Relaxed structures from a DFT study of one Pb atom on free-standing monolayer 1T-PtS2 with two S vacancies, one in each face and as close as they can be

They can include metastable forms and reference structures, such as a clean host or a free molecule. Learned potentials proposed many of the starting structures, and made any amorphous part.

A slab (PbPt16S30), relaxed in r2SCAN+rVV10:
47
Lattice="14.0943 0 0 -7.0471 12.206 0 0 0 16" pbc="T T F"
S 0.837 2.465 6.279
S 2.633 5.524 6.336
S -2.658 8.642 6.298
S 0.88 8.637 6.295
S 4.452 8.652 6.319
S -4.468 11.697 6.266
S -0.88 11.711 6.323
S 2.707 11.711 6.332
S 4.409 2.54 6.386
S 7.965 2.525 6.418
S 9.713 5.54 6.394
S -0.898 5.572 6.383
S 6.153 5.561 6.41
S 7.892 8.706 6.353
S 11.562 2.532 6.477
Pt 13.305 1.131 7.214
Pt 2.553 1.456 7.514
Pt 2.648 7.614 7.539
Pt -2.683 10.687 7.517
Pt 0.905 10.679 7.545
Pt -6.219 10.823 7.524
Pt 6.151 1.509 7.619
Pt 9.748 1.519 7.636
Pt 4.388 4.543 7.64
Pt 0.854 4.561 7.612
Pt -0.89 7.64 7.564
Pt 6.185 7.65 7.611
Pt 9.667 7.657 7.565
Pt 4.446 10.642 7.6
Pt -2.615 4.572 7.701
Pt 7.935 4.563 7.651
S 11.607 0.449 8.742
S 4.325 0.478 8.802
S 7.947 0.482 8.83
S 0.895 6.644 8.806
S 4.394 6.615 8.834
S -2.673 6.683 8.836
S 2.622 9.624 8.783
S -4.398 9.689 8.799
S -0.887 9.675 8.791
S 6.217 9.745 8.798
S 2.567 3.469 8.858
S 6.16 3.539 8.895
S 9.699 3.54 8.917
S 7.94 6.63 8.86
S -0.841 3.997 9.188
Pb 0.161 1.509 9.734

A slab (PbPt16S30), relaxed in r2SCAN+rVV10:
47
Lattice="14.0943 0 0 -7.0471 12.206 0 0 0 16" pbc="T T F"
S 0.823 2.488 6.334
S 11.39 2.525 6.271
S -0.878 5.585 6.275
S 2.66 5.596 6.328
S 9.674 5.589 6.32
S 7.88 8.609 6.275
S -2.65 8.655 6.275
S 0.905 8.662 6.289
S -4.479 11.676 6.332
S -0.871 11.715 6.327
S 4.409 2.549 6.373
S 7.921 2.529 6.372
S 6.148 5.601 6.374
S 4.455 8.711 6.36
S 2.722 11.712 6.359
Pt 2.585 1.492 7.505
Pt 0.87 4.57 7.535
Pt 11.458 4.552 7.532
Pt -0.878 7.631 7.515
Pt 9.67 7.651 7.533
Pt -2.654 10.676 7.534
Pt 6.151 1.525 7.609
Pt 9.714 1.525 7.611
Pt 4.394 4.568 7.611
Pt 7.927 4.58 7.594
Pt 2.664 7.654 7.556
Pt 6.176 7.656 7.613
Pt 0.912 10.689 7.556
Pt -0.796 1.492 7.693
Pt 4.468 10.72 7.659
Pt -6.151 10.777 7.692
S 4.337 0.478 8.819
S 7.93 0.497 8.843
S 2.581 3.517 8.819
S -0.877 3.608 8.807
S 9.709 3.572 8.825
S -2.634 6.618 8.769
S 0.874 6.624 8.78
S 4.394 6.623 8.844
S 7.947 6.626 8.826
S -4.361 9.646 8.809
S -0.874 9.653 8.78
S 2.633 9.659 8.81
S 11.51 0.521 8.86
S 6.164 3.561 8.866
S 6.206 9.715 8.86
Pb 0.74 0.433 9.729

A slab (PbPt16S30), relaxed in r2SCAN+rVV10:
47
Lattice="14.0943 0 0 -7.0471 12.206 0 0 0 16" pbc="T T F"
Pb 12.703 0.619 6.265
S 11.049 2.729 6.813
S -0.871 5.579 7.084
S -2.668 8.647 7.141
S 0.9 8.643 7.106
S 2.757 11.719 7.143
S 4.444 2.543 7.22
S 7.89 2.548 7.196
S 2.654 5.567 7.171
S 6.156 5.608 7.21
S 9.64 5.658 7.165
S 4.468 8.701 7.199
S 7.899 8.655 7.202
S -4.503 11.697 7.204
S -0.882 11.711 7.168
S 0.853 2.382 7.258
Pt 11.44 4.552 8.3
Pt 2.651 1.473 8.401
Pt 9.714 1.543 8.39
Pt 0.855 4.527 8.365
Pt 7.92 4.592 8.438
Pt -0.875 7.618 8.35
Pt 2.662 7.636 8.382
Pt -4.421 7.665 8.436
Pt -2.673 10.677 8.391
Pt 0.916 10.68 8.361
Pt 6.173 1.516 8.463
Pt 4.39 4.559 8.457
Pt 6.178 7.669 8.484
Pt 4.507 10.725 8.486
Pt 7.829 10.799 8.477
Pt -0.589 1.254 8.785
S -0.929 3.462 9.524
S 9.715 3.566 9.619
S -2.61 6.567 9.607
S 0.875 6.574 9.583
S -4.441 9.727 9.649
S -0.848 9.661 9.591
S 2.641 9.66 9.616
S 4.372 0.473 9.683
S 7.991 0.483 9.665
S 11.54 0.51 9.721
S 2.596 3.514 9.67
S 6.172 3.558 9.707
S 4.39 6.62 9.678
S 7.937 6.625 9.704
S 6.196 9.72 9.735
